Relaxed crystal structures

VFe2BeB4 (Pmmm), relaxed in PBE:
{"group": "Pmmm", "cell": {"a": 2.902, "b": 2.932, "c": 7.507}, "sites": [["Be", "1a", 0, 0, 0], ["V", "1d", 0.5, 0, 0.5], ["Fe", "2t", 0.5, 0.5, 0.1817], ["B", "2q", 0, 0, 0.2594], ["B", "2r", 0, 0.5, 0.3832]]}

VMn2SiB4 (Pmmm), relaxed in PBE:
{"group": "Pmmm", "cell": {"a": 2.97, "b": 2.958, "c": 7.681}, "sites": [["Si", "1a", 0, 0, 0], ["V", "1d", 0.5, 0, 0.5], ["Mn", "2t", 0.5, 0.5, 0.1853], ["B", "2q", 0, 0, 0.2697], ["B", "2r", 0, 0.5, 0.3862]]}
